Relaxed point defects in As16S17 (P1)

Each is one defect in a periodic cell, named by the atoms that it adds and removes. Nearby atoms may have rearranged, and its site needn't be the most stable one. Unless it was free, the lattice is the bulk crystal's, which may come from another functional.

Ge in place of one As atom (As31GeS34, charge -1), loosely relaxed in r2SCAN+rVV10:
66
Lattice="-6.4998 6.8631 -0.2156 -7.1003 -7.0244 -0.5449 -4.185 2.5795 17.9534" pbc="T T T"
As -10.835 -0.18 0.001
As -4.021 -0.095 0.395
S -7.294 -1.785 0.479
S -7.024 5.161 0.6
S -7.628 -5.488 0.814
S -7.31 1.452 1.037
S -11.017 -2.039 1.252
S -4.168 -1.96 1.638
S -11.041 1.197 1.744
S -4.212 1.278 2.143
As -6.237 -1.787 2.467
As -13.102 0.718 2.483
As -5.998 5.172 2.599
As -6.257 0.78 2.911
As -9.151 -3.402 3.78
As -8.868 3.484 4.05
As -9.23 -0.903 4.351
S -10.927 2.86 4.571
As -8.935 6.003 4.569
S -4.132 3.031 4.9
S -11.345 -0.682 5.072
S -7.891 -4.191 5.446
S -4.539 -0.634 5.456
S -7.625 2.726 5.767
S -7.983 -0.838 6.206
Ge -5.217 -2.62 6.456
S -7.768 6.052 6.5
As -4.812 4.373 6.559
As -8.136 -2.844 7.231
As -8.01 4.057 7.546
S -10.414 -2.945 7.659
S -10.19 3.942 7.968
As -11.988 1.241 8.308
As -5.201 1.299 8.689
S -12.84 -0.663 9.17
As -9.589 1.082 9.254
S -6.034 -0.582 9.598
As -2.779 1.15 9.615
S -12.916 2.548 9.888
S -6.102 2.63 10.265
S -9.743 -0.844 10.447
S -9.43 6.125 10.635
S -10.12 -4.541 10.856
S -9.84 2.364 11.079
As -11.846 -0.745 11.169
As -11.525 6.237 11.376
As -11.896 1.817 11.734
As -5.062 1.941 12.114
As -7.622 -2.322 13.065
As -14.982 0.036 13.171
As -7.328 4.631 13.232
S -9.78 -2.839 13.603
As -8.181 0.104 13.552
S -9.487 4.122 13.773
S -12.953 4.039 14.703
As -10.146 -0.953 14.787
S -13.651 0.478 14.871
As -9.844 6.008 14.959
S -6.155 4.121 15.08
S -6.854 0.555 15.253
As -13.732 -1.389 16.137
As -13.43 5.551 16.306
S -9.175 -1.349 16.757
S -8.875 5.604 16.928
As -17.452 2.544 17.041
As -10.649 2.633 17.462

Ge in place of one As atom (As31GeS34, charge +1), loosely relaxed in r2SCAN+rVV10:
66
Lattice="-6.4998 6.8631 -0.2156 -7.1003 -7.0244 -0.5449 -4.185 2.5795 17.9534" pbc="T T T"
As -10.765 -0.34 -0.022
S -7.207 -1.8 0.24
As -3.982 0.041 0.363
S -6.952 5.011 0.729
S -7.566 -5.603 0.78
S -7.372 1.448 0.819
S -10.901 -2.131 1.343
S -4.145 -1.858 1.571
S -10.956 1.11 1.666
S -4.332 1.363 2.138
As -6.265 -1.745 2.257
As -13.014 0.673 2.437
As -6.415 0.812 2.723
As -5.882 5.108 2.683
As -8.838 3.594 3.878
As -8.564 -3.173 4.126
S -10.878 2.702 4.255
As -2.706 -0.783 4.627
As -9.165 -0.704 4.588
S -11.326 -0.904 5.119
S -4.897 -0.664 5.234
S -3.365 2.844 5.188
S -7.8 2.901 5.749
Ge -11.602 4.116 5.769
S -7.301 -3.631 6.148
S -8.204 6.19 6.433
S -8.165 -0.4 6.59
As -4.57 4.125 6.632
As -8.404 4.206 7.472
S -10.692 3.977 7.787
S -10.353 -2.972 7.903
As -8.24 -2.252 7.856
As -12.069 1.091 8.239
As -5.205 1.303 8.771
S -12.829 -0.833 9.099
As -9.689 1.192 9.27
S -6.114 -0.527 9.688
As -2.766 1.045 9.65
S -13.117 2.378 9.75
S -6.023 2.665 10.341
S -9.732 -0.727 10.448
S -9.486 5.982 10.565
S -10.029 -4.671 10.918
S -10.109 2.47 11.045
As -11.871 -0.817 11.125
As -11.541 6.186 11.43
As -12.135 1.749 11.664
As -4.989 1.891 12.179
As -7.708 -2.221 12.961
As -14.919 -0.09 13.104
As -7.29 4.477 13.286
S -9.849 -2.759 13.53
As -8.265 0.163 13.636
S -9.464 4.039 13.809
S -12.968 4.038 14.518
S -13.596 0.436 14.782
As -10.16 -0.982 14.888
As -9.815 5.982 14.907
S -6.142 4.049 15.168
S -6.87 0.535 15.295
As -13.701 -1.37 16.133
As -13.361 5.453 16.223
S -9.083 -1.533 16.768
S -8.853 5.658 16.904
As -17.399 2.348 17.061
As -10.56 2.668 17.294

Ge in place of one As atom (As31GeS34, atomic moments summing to 0.6 μB), loosely relaxed in r2SCAN+rVV10:
66
Lattice="-6.4998 6.8631 -0.2156 -7.1003 -7.0244 -0.5449 -4.185 2.5795 17.9534" pbc="T T T"
As -10.843 -0.31 0.025
S -7.27 -1.815 0.43
As -4.026 -0.057 0.417
S -7.617 -5.535 0.743
S -7.057 5.096 0.729
S -7.367 1.427 0.97
S -11.048 -2.096 1.377
S -4.183 -1.928 1.66
S -11.026 1.153 1.703
S -4.29 1.319 2.158
As -6.27 -1.771 2.434
As -13.103 0.767 2.437
As -6.022 5.202 2.707
As -6.35 0.799 2.857
As -9.023 -3.27 3.863
As -8.793 3.493 3.986
As -9.244 -0.774 4.429
S -10.831 2.734 4.472
As -9.01 6.007 4.491
S -3.931 2.983 5.03
S -11.36 -0.729 5.156
S -4.645 -0.657 5.345
S -7.687 -3.954 5.574
S -7.619 2.818 5.785
Ge -11.541 4.171 6.036
As -11.824 -2.718 6.119
S -8.046 -0.664 6.339
S -7.877 6.14 6.443
As -8.147 -2.66 7.373
As -8.067 4.169 7.527
S -10.346 -2.951 7.793
S -10.295 4.007 7.917
As -12.006 1.229 8.233
As -5.16 1.287 8.734
S -12.828 -0.698 9.043
As -9.616 1.132 9.248
S -6.053 -0.565 9.631
As -2.727 1.092 9.64
S -13.001 2.5 9.793
S -6.028 2.647 10.293
S -9.763 -0.795 10.418
S -9.43 6.051 10.613
S -10.044 -4.61 10.892
As -11.891 -0.774 11.081
S -9.968 2.4 11.061
As -11.515 6.217 11.394
As -12.025 1.781 11.674
As -4.997 1.921 12.145
As -7.702 -2.23 12.975
As -14.916 -0.072 13.089
As -7.301 4.498 13.295
S -9.845 -2.771 13.558
As -8.266 0.159 13.638
S -9.477 4.064 13.814
S -12.969 4.044 14.549
S -13.613 0.45 14.784
As -10.171 -0.978 14.901
As -9.82 6.015 14.883
S -6.173 4.086 15.192
S -6.869 0.538 15.3
As -13.745 -1.333 16.153
As -13.369 5.464 16.251
S -9.098 -1.5 16.795
S -8.897 5.711 16.898
As -17.452 2.397 17.054
As -10.635 2.618 17.423

Sb in place of one S atom (As32S33Sb, charge -1), loosely relaxed in r2SCAN+rVV10:
66
Lattice="-6.4998 6.8631 -0.2156 -7.1003 -7.0244 -0.5449 -4.185 2.5795 17.9534" pbc="T T T"
As -10.702 -0.285 0.076
S -7.164 -1.803 0.316
As -3.92 -0.045 0.406
S -6.945 5.086 0.689
S -7.487 -5.543 0.842
S -7.287 1.417 0.955
S -10.929 -2.145 1.351
S -4.097 -1.937 1.627
S -10.932 1.087 1.882
S -4.232 1.292 2.177
As -6.213 -1.826 2.334
As -13.017 0.658 2.531
As -5.917 5.108 2.669
As -6.295 0.737 2.834
As -9.096 -3.544 3.857
As -8.778 3.507 3.955
As -9.157 -1.011 4.232
S -10.869 2.927 4.52
As -8.86 6.012 4.51
S -11.254 -0.732 4.988
S -4.077 2.93 5.017
S -4.473 -0.618 5.434
S -7.891 -4.244 5.616
S -7.591 2.74 5.7
As -11.853 -2.633 6.028
S -7.965 -0.873 6.133
As -11.568 4.286 6.154
S -7.699 6.066 6.433
As -8.228 -2.788 7.302
As -7.951 4.077 7.475
S -10.434 -2.804 7.76
S -10.163 3.975 7.871
As -12.026 1.212 8.291
As -5.261 1.389 8.644
S -12.909 -0.64 9.193
As -9.631 1.068 9.285
S -6.034 -0.566 9.407
As -2.818 1.221 9.522
S -12.955 2.611 9.779
S -6.156 2.604 10.302
S -9.407 6.131 10.399
S -9.843 -0.801 10.517
S -10.166 -4.589 10.844
S -9.902 2.446 11.025
As -11.953 -0.635 11.234
As -11.489 6.114 11.185
As -11.984 1.939 11.69
As -5.08 1.8 12.1
As -7.88 -2.109 13.014
As -14.779 0.179 13.159
As -7.342 4.718 13.219
S -9.841 -3.011 13.674
S -9.574 4.45 13.655
As -8.776 0.107 13.868
S -12.903 4.254 14.431
As -9.729 6.348 14.88
Sb -13.201 0.71 15.113
S -6.344 3.984 15.084
As -10.328 -1.388 15.214
S -7.242 0.632 15.353
As -13.3 5.548 16.215
As -13.777 -1.594 16.262
S -8.93 5.625 16.865
S -8.937 -1.733 16.968
As -17.311 2.435 17.102
As -10.507 2.674 17.367

Sb in place of one S atom (As32S33Sb, charge +1), relaxed in r2SCAN+rVV10:
66
Lattice="-6.4998 6.8631 -0.2156 -7.1003 -7.0244 -0.5449 -4.185 2.5795 17.9534" pbc="T T T"
As -10.794 -0.012 0.173
S -6.844 5.162 0.324
As -4.091 -0.367 0.483
S -7.522 -1.763 0.575
S -7.724 -5.531 0.775
S -7.25 1.504 0.766
S -11.004 -1.966 1.287
S -4.487 -2.114 1.839
S -11.274 1.232 1.961
S -4.242 1.139 2.14
As -6.061 5.076 2.416
As -13.359 0.584 2.47
As -6.549 -1.638 2.576
As -6.381 0.95 2.752
As -9.187 -3.457 3.885
As -9.181 3.48 4.008
As -9.452 -0.957 4.311
As -9.162 5.985 4.55
S -11.251 2.949 4.696
S -4.183 2.846 4.848
S -11.617 -0.834 4.887
S -4.739 -0.586 5.586
S -7.93 2.67 5.692
S -8.182 -4.121 5.785
S -8.426 -0.74 6.332
As -5.127 4.218 6.302
S -7.903 5.997 6.413
As -5.336 -2.52 6.559
As -8.563 -2.666 7.455
As -8.173 4.014 7.485
S -10.895 -2.982 7.675
As -11.35 1.033 7.977
S -10.347 4.052 8.015
Sb -12.521 -1.168 8.74
As -5.323 1.278 8.832
As -2.794 1.165 9.407
As -9.294 1.152 9.452
S -12.948 1.658 9.466
S -5.961 -0.647 9.761
S -9.268 -0.893 10.355
S -9.201 6.129 10.384
S -6.028 2.551 10.565
S -9.886 -4.552 10.688
As -11.357 -1.251 11.114
S -10.166 2.208 11.239
As -11.195 6.155 11.406
As -12.091 1.153 11.541
As -4.698 1.861 12.226
As -13.706 4.424 13.084
As -7.228 5.382 13.194
As -7.647 0.072 13.308
S -9.45 -2.743 13.548
As -15.085 0.508 13.747
S -9.289 4.563 13.687
As -9.873 -0.641 14.28
S -5.879 4.542 14.775
S -6.594 0.726 15.132
S -12.923 4.204 15.172
S -13.606 0.691 15.359
As -9.715 6.018 15.389
As -13.41 -1.418 16.167
S -9.317 -0.784 16.449
As -13.551 5.978 16.428
As -17.323 2.674 16.989
S -8.495 5.236 17.081
As -10.641 2.443 17.401

Sb in place of one S atom (As32S33Sb, atomic moments summing to 0.5 μB), loosely relaxed in r2SCAN+rVV10:
66
Lattice="-6.4998 6.8631 -0.2156 -7.1003 -7.0244 -0.5449 -4.185 2.5795 17.9534" pbc="T T T"
As -10.802 -0.146 0.042
S -7.294 -1.772 0.436
As -4.012 -0.082 0.405
S -6.997 5.187 0.605
S -7.611 -5.466 0.832
S -7.324 1.466 0.989
S -10.989 -2.018 1.281
S -4.195 -1.95 1.646
S -11.039 1.223 1.795
S -4.237 1.296 2.151
As -6.28 -1.767 2.43
As -13.105 0.73 2.499
As -5.981 5.182 2.596
As -6.302 0.805 2.864
As -9.094 -3.414 3.86
As -8.872 3.47 3.941
As -9.189 -0.901 4.369
As -8.918 5.984 4.449
S -10.941 2.913 4.589
S -4.087 3.009 4.924
S -11.316 -0.691 5.048
S -4.516 -0.623 5.417
S -7.941 -4.176 5.625
S -7.645 2.712 5.655
As -11.609 4.31 6.208
S -8.056 -0.838 6.308
S -7.707 6.048 6.338
As -4.829 4.377 6.523
As -8.314 -2.809 7.376
As -7.958 4.069 7.424
S -10.549 -2.906 7.742
S -10.146 4.09 7.904
As -11.96 1.287 8.2
As -5.221 1.256 8.702
Sb -13.101 -0.916 9.107
As -9.614 1.089 9.23
S -6.062 -0.629 9.586
As -2.797 1.084 9.619
S -13.008 2.452 9.819
S -6.141 2.582 10.27
S -9.761 -0.814 10.433
S -9.469 6.075 10.648
S -10.131 -4.585 10.842
S -9.93 2.412 11.008
As -11.785 -0.702 11.376
As -11.573 6.206 11.382
As -11.961 1.825 11.71
As -5.074 1.911 12.116
As -7.63 -2.35 13.022
As -14.936 0.007 13.214
As -7.263 4.601 13.297
As -8.195 0.075 13.508
S -9.766 -2.889 13.602
S -9.437 4.093 13.774
S -12.938 4.041 14.657
As -10.153 -0.985 14.755
S -13.652 0.479 14.938
As -9.825 5.979 14.946
S -6.851 0.547 15.193
S -6.148 4.128 15.184
As -13.745 -1.372 16.223
As -13.401 5.554 16.259
S -9.147 -1.353 16.723
S -8.893 5.596 16.939
As -17.409 2.576 17.058
As -10.624 2.646 17.429

Si in place of one As atom (As31S34Si, charge -1), loosely relaxed in r2SCAN+rVV10:
66
Lattice="-6.4998 6.8631 -0.2156 -7.1003 -7.0244 -0.5449 -4.185 2.5795 17.9534" pbc="T T T"
As -10.843 -0.193 0.011
As -4.037 -0.082 0.437
S -7.304 -1.792 0.453
S -7.014 5.12 0.573
S -7.648 -5.53 0.853
S -7.34 1.453 1.003
S -10.998 -2.078 1.223
S -4.209 -1.951 1.677
S -11.074 1.156 1.772
S -4.273 1.293 2.18
As -6.3 -1.784 2.46
As -13.122 0.626 2.508
As -5.98 5.089 2.568
As -6.336 0.794 2.898
As -9.195 -3.458 3.849
As -8.844 3.506 4.098
As -9.257 -0.974 4.378
S -10.959 2.894 4.573
As -8.946 6.023 4.621
S -4.133 2.958 5.034
S -11.32 -0.764 5.198
S -7.704 -4.233 5.345
S -4.598 -0.613 5.471
S -7.703 2.76 5.872
S -7.816 -0.8 6.096
Si -11.501 4.308 6.081
As -11.807 -2.745 6.277
S -7.843 6.082 6.577
As -7.374 -2.802 7.055
As -8.14 4.107 7.613
S -10.224 -3.016 7.696
S -10.399 4.005 7.892
As -12.073 1.183 8.308
As -5.211 1.437 8.722
S -12.882 -0.713 9.187
As -9.641 1.034 9.215
S -6.095 -0.472 9.56
As -2.792 1.268 9.567
S -12.988 2.511 9.881
S -6.125 2.712 10.334
S -9.772 -0.849 10.439
S -9.441 6.162 10.543
S -10.124 -4.536 10.894
S -9.883 2.379 10.995
As -11.865 -0.749 11.177
As -11.524 6.259 11.303
As -11.921 1.818 11.712
As -5.061 1.947 12.139
As -7.631 -2.281 13.041
As -14.999 0.017 13.143
As -7.343 4.615 13.192
S -9.788 -2.792 13.596
As -8.192 0.141 13.563
S -9.503 4.112 13.733
S -12.969 4.059 14.678
As -10.151 -0.921 14.802
S -13.677 0.461 14.851
As -9.861 5.99 14.929
S -6.178 4.117 15.053
S -6.864 0.562 15.27
As -13.742 -1.405 16.121
As -13.429 5.548 16.309
S -9.173 -1.346 16.767
S -8.887 5.58 16.898
As -17.462 2.534 17.055
As -10.641 2.629 17.451

Si in place of one As atom (As31S34Si, charge +1), relaxed in r2SCAN+rVV10:
66
Lattice="-6.4998 6.8631 -0.2156 -7.1003 -7.0244 -0.5449 -4.185 2.5795 17.9534" pbc="T T T"
As -6.799 -6.675 -0.447
As -10.876 -0.419 0.051
S -7.274 5.426 0.7
S -7.68 1.808 0.926
As -4.085 1.034 0.993
S -11.269 -2.371 1.109
S -7.36 -5.329 1.268
As -6.348 -1.601 1.417
S -4.146 -1.183 1.352
S -10.787 0.734 1.968
As -6.16 5.062 2.6
As -7.069 0.571 2.673
As -12.873 0.488 2.763
S -5.101 1.587 2.923
As -8.869 3.611 3.885
S -9.524 -4.35 4.107
As -7.907 -2.878 4.231
S -10.873 2.705 4.418
As -2.878 -0.772 4.51
As -9.297 -0.754 4.779
S -11.356 -1.632 5.03
S -5.06 -0.827 5.202
S -7.701 3.081 5.74
Si -11.501 4.112 5.857
As -4.042 3.247 6.156
S -7.049 -3.51 6.331
S -8.311 6.382 6.264
S -8.421 -0.44 6.826
As -8.316 4.447 7.404
S -10.138 -3.611 7.631
S -10.574 4.048 7.752
As -11.774 0.953 7.955
As -8.346 -2.322 8.062
S -12.513 -1.033 8.677
As -5.218 1.19 8.965
As -9.543 1.183 9.249
S -13.059 2.141 9.367
As -9.289 7.571 9.592
S -6.239 -0.602 9.825
S -9.608 -0.845 10.283
S -5.917 2.572 10.577
S -9.677 5.674 10.717
As -11.809 -1.02 10.793
S -9.928 -4.997 11.086
S -10.2 2.291 11.063
As -12.266 1.507 11.358
As -11.715 6.035 11.586
As -4.913 1.705 12.395
As -7.429 6.318 13.142
As -8.073 -2.374 13.197
As -8.815 -0.037 13.82
As -7.34 3.878 13.794
S -9.594 4.009 13.994
S -10.071 -3.03 14.071
S -13.27 0.212 14.171
As -9.671 6.265 14.267
S -13.03 4.078 14.579
S -7.146 0.6 15.099
As -10.274 -1.253 15.495
S -6.59 4.054 15.91
As -13.906 -0.838 16.052
As -13.211 5.652 16.173
S -9.035 6.658 16.379
S -8.799 -1.548 17.171
S -10.965 1.632 17.283
As -10.332 3.794 17.348

Si in place of one As atom (As31S34Si, atomic moments summing to 0.5 μB), loosely relaxed in r2SCAN+rVV10:
66
Lattice="-6.4998 6.8631 -0.2156 -7.1003 -7.0244 -0.5449 -4.185 2.5795 17.9534" pbc="T T T"
As -10.838 -0.204 0.015
S -7.287 -1.781 0.428
As -4.023 -0.047 0.45
S -7.026 5.112 0.569
S -7.662 -5.545 0.797
S -7.364 1.455 0.994
S -11.021 -2.075 1.257
S -4.196 -1.922 1.689
S -11.085 1.163 1.765
S -4.291 1.317 2.206
As -6.299 -1.772 2.433
As -13.148 0.653 2.461
As -6.013 5.108 2.567
As -6.361 0.805 2.882
As -9.162 -3.479 3.763
As -8.763 3.548 4.1
As -9.257 -0.966 4.216
S -10.871 2.876 4.564
As -8.915 6.067 4.607
S -11.283 -0.802 5.148
S -4.04 2.913 5.128
S -7.673 -4.182 5.309
S -4.587 -0.625 5.422
S -7.632 2.843 5.909
S -7.835 -0.781 5.963
Si -11.389 4.303 6.041
As -11.652 -2.728 6.295
S -7.851 6.153 6.593
As -7.702 -2.752 7.015
As -8.125 4.179 7.64
S -9.981 -2.905 7.759
S -10.409 4.03 7.894
As -12.06 1.157 8.267
As -5.192 1.355 8.722
S -12.849 -0.745 9.151
As -9.658 1.05 9.261
S -6.118 -0.496 9.599
As -2.764 1.14 9.655
S -13.044 2.486 9.788
S -6.065 2.701 10.284
S -9.809 -0.804 10.527
S -9.501 6.077 10.605
S -10.105 -4.587 10.92
S -9.975 2.418 11.006
As -11.926 -0.723 11.199
As -5.09 -0.616 11.583
As -12.031 1.848 11.678
As -5.066 1.945 12.143
As -7.69 -2.269 13.03
As -15.02 -0.025 13.159
As -7.366 4.572 13.233
S -9.837 -2.79 13.607
As -8.241 0.145 13.609
S -9.524 4.074 13.783
S -12.987 4.049 14.636
S -13.67 0.452 14.834
As -10.176 -0.945 14.867
As -9.868 5.96 14.971
S -6.179 4.096 15.082
S -6.87 0.556 15.287
As -13.721 -1.398 16.126
As -13.407 5.519 16.293
S -9.145 -1.398 16.802
S -8.863 5.585 16.934
As -17.448 2.503 17.023
As -10.622 2.652 17.441

Zr in place of one As atom (As31S34Zr, charge -1), loosely relaxed in r2SCAN+rVV10:
66
Lattice="-6.4998 6.8631 -0.2156 -7.1003 -7.0244 -0.5449 -4.185 2.5795 17.9534" pbc="T T T"
As -10.8 -0.195 -0.179
As -3.995 -0.091 0.305
S -6.998 5.18 0.476
S -7.296 -1.768 0.601
S -7.56 -5.493 0.821
S -7.268 1.509 0.887
S -10.934 -2.083 1.03
S -10.92 1.128 1.605
S -4.135 -1.88 1.664
S -4.127 1.396 1.959
As -12.953 0.638 2.41
As -5.889 5.099 2.426
As -6.175 -1.579 2.536
As -6.174 1.003 2.781
As -8.835 -3.232 3.946
As -8.858 3.5 4.039
S -10.936 2.733 4.299
As -8.919 6.025 4.53
As -8.967 -0.82 4.63
S -3.792 3.114 4.785
S -4.54 -0.305 5.235
S -11.041 -0.664 5.356
S -7.529 -4.042 5.72
S -7.869 2.705 5.892
Zr -5.376 -2.473 6.038
S -7.544 -0.915 6.481
As -4.797 4.287 6.506
S -7.957 6.061 6.563
As -7.673 -2.842 7.635
As -8.339 4.094 7.597
S -10.827 -3.27 7.718
S -10.581 4.013 7.842
As -12.181 1.149 8.431
As -5.313 1.397 8.809
As -9.709 0.964 9.213
S -12.977 -0.747 9.321
As -2.893 1.111 9.614
S -6.24 -0.512 9.821
S -13.001 2.45 10.072
S -9.809 -0.959 10.377
S -6.185 2.65 10.47
S -9.529 6.075 10.64
S -10.11 -4.575 10.865
S -9.852 2.27 11.018
As -11.856 -0.84 11.243
As -11.592 6.251 11.481
As -11.853 1.717 11.835
As -5.024 1.953 12.229
As -7.552 -2.374 13.116
As -15.01 -0.009 13.095
As -7.34 4.583 13.187
As -8.149 0.07 13.455
S -9.73 -2.88 13.616
S -9.5 4.048 13.696
As -10.151 -0.937 14.675
S -13.743 0.449 14.847
S -12.957 4.066 14.817
As -9.901 5.954 14.835
S -6.191 4.113 15.064
S -6.899 0.583 15.199
As -13.826 -1.414 16.114
As -13.514 5.644 16.332
S -9.269 -1.243 16.707
S -8.976 5.54 16.819
As -17.45 2.596 16.961
As -10.642 2.554 17.42

Zr in place of one As atom (As31S34Zr, atomic moments summing to 0.5 μB), loosely relaxed in r2SCAN+rVV10:
66
Lattice="-6.4998 6.8631 -0.2156 -7.1003 -7.0244 -0.5449 -4.185 2.5795 17.9534" pbc="T T T"
As -10.811 -0.209 -0.179
As -4.002 -0.109 0.363
S -7.005 5.176 0.46
S -7.304 -1.773 0.732
S -7.573 -5.498 0.788
S -7.28 1.522 0.929
S -10.97 -2.084 1.053
S -10.943 1.128 1.594
S -4.131 -1.872 1.761
S -4.13 1.411 1.998
As -12.983 0.647 2.384
As -5.932 5.107 2.425
As -6.158 -1.521 2.639
As -6.181 1.064 2.824
As -8.891 -3.221 3.863
As -8.835 3.531 4.05
S -10.892 2.691 4.295
As -8.97 -0.799 4.582
As -8.937 6.063 4.57
S -3.852 3.158 4.875
S -11.067 -0.607 5.28
S -4.551 -0.248 5.299
S -7.555 -4.088 5.612
Zr -5.387 -2.461 5.902
S -7.838 2.739 5.907
As -11.787 -2.628 6.03
S -7.606 -0.977 6.499
S -7.965 6.078 6.598
As -7.998 -2.956 7.518
As -8.401 4.103 7.606
S -10.409 -3.053 7.698
S -10.661 4.026 7.735
As -12.159 1.133 8.374
As -5.298 1.263 8.78
S -12.902 -0.802 9.236
As -9.692 1.024 9.197
As -2.85 1.063 9.636
S -6.182 -0.559 9.764
S -13.035 2.405 10.006
S -6.111 2.662 10.327
S -9.747 -0.885 10.393
S -9.528 6.037 10.638
S -10.103 -4.605 10.867
S -9.901 2.33 10.989
As -11.824 -0.853 11.199
As -11.583 6.252 11.489
As -11.894 1.706 11.793
As -5.048 1.966 12.169
As -7.614 -2.372 13.091
As -7.352 4.555 13.193
As -8.141 0.082 13.49
S -9.793 -2.827 13.605
S -9.502 3.998 13.714
As -7.95 6.974 13.677
As -10.173 -0.884 14.692
S -13.019 4.045 14.786
S -13.762 0.427 14.857
As -9.912 5.882 14.892
S -6.174 4.093 15.053
S -6.854 0.572 15.212
As -13.799 -1.445 16.113
As -13.5 5.623 16.328
S -9.258 -1.225 16.705
As -17.45 2.586 16.935
S -8.946 5.467 16.857
As -10.66 2.527 17.498

Zr in place of one As atom (As31S34Zr, charge +1), loosely relaxed in r2SCAN+rVV10:
66
Lattice="-6.4998 6.8631 -0.2156 -7.1003 -7.0244 -0.5449 -4.185 2.5795 17.9534" pbc="T T T"
As -10.752 -0.274 0.036
As -3.958 -0.107 0.386
S -7.296 -1.735 0.513
S -6.956 5.125 0.766
S -7.524 -5.491 0.854
S -7.25 1.545 0.873
S -10.933 -2.081 1.378
S -4.197 -1.906 1.722
S -10.896 1.169 1.731
S -4.155 1.362 2.064
As -6.27 -1.585 2.487
As -12.962 0.762 2.5
As -5.905 5.203 2.728
As -6.24 0.998 2.781
As -8.899 3.609 3.933
As -8.861 -3.389 3.97
S -11.015 2.943 4.345
As -8.976 -0.882 4.432
As -8.956 6.1 4.558
S -3.825 3.007 5.035
S -11.086 -0.627 5.109
S -4.615 -0.393 5.332
S -7.794 2.752 5.691
S -7.69 -4.091 5.875
As -11.831 -2.58 5.963
Zr -5.453 -2.467 6.215
S -7.808 -0.878 6.436
S -7.958 6.055 6.563
As -8.224 4.013 7.495
As -8.365 -2.765 7.642
S -10.583 -2.785 7.828
S -10.451 3.867 7.787
As -12.152 1.121 8.397
As -5.241 1.387 8.561
S -6.091 -0.583 9.238
As -9.683 1.036 9.229
S -12.923 -0.771 9.33
As -2.842 1.191 9.56
S -13.017 2.467 9.968
S -6.221 2.547 10.196
S -9.492 6.05 10.335
S -9.744 -0.847 10.469
S -10.291 -4.676 10.893
S -9.886 2.382 11.001
As -11.601 6.024 11.044
As -11.826 -0.776 11.29
As -11.891 1.808 11.794
As -5.242 1.683 12.019
As -7.667 -2.336 13.08
As -14.957 -0.024 13.129
As -7.341 4.56 13.199
S -9.815 -2.85 13.626
As -8.232 0.086 13.602
S -9.52 4.131 13.728
S -12.959 4.032 14.693
S -13.604 0.44 14.799
As -10.155 -0.995 14.875
As -9.827 6.017 14.937
S -6.188 4.065 15.062
S -6.875 0.547 15.27
As -13.69 -1.406 16.097
As -13.395 5.539 16.309
S -9.132 -1.414 16.813
S -8.831 5.598 16.899
As -17.387 2.468 17.118
As -10.574 2.613 17.41

Mn in place of one As atom (As31MnS34, charge +2, atomic moments summing to 2.5 μB), loosely relaxed in r2SCAN+rVV10:
66
Lattice="-6.4998 6.8631 -0.2156 -7.1003 -7.0244 -0.5449 -4.185 2.5795 17.9534" pbc="T T T"
As -10.805 -0.213 0.142
S -7.334 -1.719 0.478
As -3.948 -0.144 0.492
S -7.013 5.138 0.641
S -7.649 -5.484 0.896
S -7.194 1.541 0.924
S -10.99 -2.095 1.359
S -4.236 -1.994 1.729
S -11.008 1.183 1.865
S -4.168 1.283 2.189
As -6.324 -1.71 2.475
As -13.095 0.702 2.531
As -5.983 5.131 2.633
As -6.263 0.875 2.852
As -9.137 -3.527 3.911
As -8.796 3.457 4.026
As -9.183 -1.022 4.443
S -10.885 2.841 4.562
As -8.881 5.953 4.616
S -4.127 2.934 5.032
S -11.291 -0.766 5.188
S -4.508 -0.694 5.506
S -7.926 -4.316 5.631
S -7.583 2.659 5.738
As -11.589 4.189 6.195
S -7.977 -0.967 6.331
S -7.735 5.97 6.556
As -4.775 4.307 6.677
As -8.209 -2.95 7.39
As -7.957 3.947 7.538
S -10.42 -3.004 7.855
S -10.176 3.825 7.911
As -11.99 1.137 8.581
As -4.999 1.329 8.648
As -9.468 0.927 9.208
S -5.966 -0.611 9.268
As -9.179 7.847 9.486
S -12.784 -0.729 9.553
S -12.685 2.522 10.208
S -5.925 2.545 10.312
S -9.531 -0.96 10.451
S -9.472 5.822 10.501
S -9.452 2.303 10.983
As -11.711 5.909 11.095
As -11.527 -0.744 11.422
S -3.006 1.96 11.752
As -11.42 1.82 11.934
As -5.231 1.539 12.145
Mn -8.652 6.732 12.639
S -14.044 0.787 13.097
As -14.159 4.236 13.141
As -7.728 4.473 13.216
As -8.166 -0.144 13.595
S -9.86 -3.026 13.796
S -9.925 4.903 13.872
As -10.194 -1.038 14.826
As -10.003 6.973 14.795
S -6.412 4.65 14.997
As -13.617 -0.178 15.083
S -13.086 3.916 15.088
S -6.941 0.453 15.326
As -13.578 5.571 16.542
S -8.624 6.846 16.533
S -9.333 -1.308 16.861
As -17.416 2.556 17.146
As -10.546 2.625 17.445
